Relaxed point defects in Sr2SiCu (R3m)

Each is one defect in a periodic cell, named by the atoms that it adds and removes. Nearby atoms may have rearranged, and its site needn't be the most stable one. Unless it was free, the lattice is the bulk crystal's, which may come from another functional.

One Sr vacancy (Cu12Si12Sr23, net moment 0.6 μB), relaxed in r2SCAN+rVV10:
47
Lattice="-8.4305 2.4337 -8.1525 -2.1076 -8.5179 -8.1525 8.4305 4.8674 32.6101" pbc="T T T"
Sr -4.177 -4.933 -8.048
Sr -6.36 -1.151 -8.048
Cu -6.324 -3.651 -6.033
Si -4.231 -2.443 -6.045
Si -2.113 -6.103 -5.917
Si -6.342 1.222 -5.917
Sr -4.239 -4.862 -3.92
Sr -6.33 -1.24 -3.92
Sr -2.07 -3.564 0.118
Sr -4.121 -0.011 0.118
Si -0.004 -4.864 2.133
Si -4.214 2.429 2.133
Cu -4.197 -2.423 2.171
Cu 0 -2.405 2.211
Si -2.086 -1.204 2.24
Cu -2.083 1.203 2.211
Sr -2.104 -3.653 4.246
Sr -4.215 0.004 4.246
Sr 0.001 0.001 4.257
Sr 0.01 -2.436 8.246
Sr -2.104 1.227 8.246
Sr 2.105 1.215 8.234
Si 2.127 -3.65 10.284
Cu -2.111 -1.219 10.319
Cu 2.12 -1.218 10.298
Si 0.001 0.001 10.319
Cu 0.005 2.445 10.298
Si -2.098 3.667 10.284
Sr 0.028 -2.454 12.342
Sr -2.111 1.252 12.342
Sr 2.134 1.232 12.359
Sr 2.022 -1.214 16.426
Sr -0.04 2.358 16.426
Sr 4.221 2.437 16.36
Cu 4.213 0.004 18.439
Si 2.12 1.224 18.441
Cu 2.11 3.647 18.439
Si 4.209 -2.429 18.451
Cu -0.031 -0.018 18.509
Si 0.001 4.859 18.451
Sr 2.095 -1.188 20.529
Sr 0.019 2.409 20.529
Sr 4.233 2.444 20.519
Sr 6.306 3.64 24.535
Cu 6.317 1.199 26.624
Cu 4.197 4.872 26.624
Sr 6.281 3.626 28.62

One Cu vacancy (Cu11Si12Sr24), relaxed in r2SCAN+rVV10:
47
Lattice="-8.4305 2.4337 -8.1525 -2.1076 -8.5179 -8.1525 8.4305 4.8674 32.6101" pbc="T T T"
Sr -10.476 -6.048 -16.124
Sr -4.261 -4.846 -8.11
Sr -6.327 -1.268 -8.11
Si -2.276 -5.985 -6
Cu -6.344 -3.663 -5.997
Si -4.231 -2.443 -5.998
Si -6.321 1.021 -6
Sr -4.268 -4.846 -3.873
Sr -6.33 -1.273 -3.873
Sr -6.272 -3.621 0.034
Sr -2.091 -3.634 0.09
Sr -4.193 0.007 0.09
Si 0.003 -4.879 2.149
Si -4.224 2.442 2.149
Cu -0.013 -2.459 2.166
Cu -4.204 -2.427 2.163
Si -2.111 -1.219 2.162
Cu -2.136 1.218 2.166
Sr 0.062 0.036 4.144
Sr -2.104 -3.644 4.245
Sr -4.208 0 4.245
Sr -0.007 -2.435 8.243
Sr -2.112 1.212 8.243
Sr 2.097 1.211 8.209
Si 2.117 -3.649 10.307
Cu -2.099 -1.212 10.318
Cu 2.102 -1.211 10.317
Si -0.004 -0.002 10.313
Cu 0.002 2.426 10.317
Si -2.102 3.658 10.307
Sr -0.019 -2.434 12.404
Sr -2.118 1.2 12.404
Sr 2.103 1.214 12.405
Sr 2.055 -1.186 16.484
Sr 0 2.372 16.484
Si 4.226 -2.438 18.463
Cu 4.252 0.007 18.471
Si 2.278 1.315 18.453
Cu 2.132 3.678 18.471
Si 0.002 4.879 18.463
Sr 2.036 -1.179 20.454
Sr -0.003 2.353 20.454
Sr 4.261 2.46 20.579
Sr 6.326 3.652 24.553
Cu 6.31 1.237 26.625
Cu 4.226 4.846 26.625
Sr 6.327 3.653 28.696

One Si vacancy (Cu12Si11Sr24, net moment 0.1 μB), relaxed in r2SCAN+rVV10:
47
Lattice="-8.4305 2.4337 -8.1525 -2.1076 -8.5179 -8.1525 8.4305 4.8674 32.6101" pbc="T T T"
Sr -4.208 -4.861 -8.086
Sr -6.314 -1.214 -8.086
Si -2.114 -6.082 -6
Cu -6.298 -3.636 -5.983
Si -4.223 -2.438 -6.001
Si -6.324 1.21 -6
Sr -4.195 -4.852 -3.885
Sr -6.3 -1.207 -3.885
Sr -2.104 -3.611 0.041
Sr -4.179 -0.017 0.041
Sr 0.001 0.001 0.072
Si 0.047 -4.849 2.158
Cu -4.214 -2.433 2.171
Cu -0.005 -2.429 2.176
Si -2.094 -1.209 2.169
Cu -2.106 1.21 2.176
Si -4.176 2.465 2.158
Sr -2.102 -3.615 4.304
Sr -4.182 -0.013 4.304
Sr 0.019 0.011 4.279
Sr 0.002 -2.415 8.312
Sr -2.09 1.209 8.312
Sr 2.111 1.219 8.29
Si 2.096 -3.707 10.304
Cu -2.355 -1.36 10.323
Cu 2.359 -1.368 10.318
Cu -0.006 2.727 10.318
Si -2.162 3.669 10.304
Sr 0.014 -2.429 12.341
Sr -2.096 1.227 12.341
Sr 2.103 1.214 12.333
Sr 2.099 -1.22 16.346
Sr -0.007 2.428 16.346
Sr 4.196 2.422 16.357
Si 2.095 1.21 18.447
Si 4.182 -2.412 18.458
Cu -0.002 -0.001 18.459
Cu 4.181 0.008 18.467
Cu 2.098 3.617 18.467
Si 0.002 4.828 18.458
Sr 2.097 -1.211 20.573
Sr 0 2.422 20.573
Sr 4.209 2.43 20.577
Sr 6.284 3.628 24.488
Cu 6.327 1.221 26.62
Cu 4.221 4.869 26.62
Sr 6.287 3.63 28.751
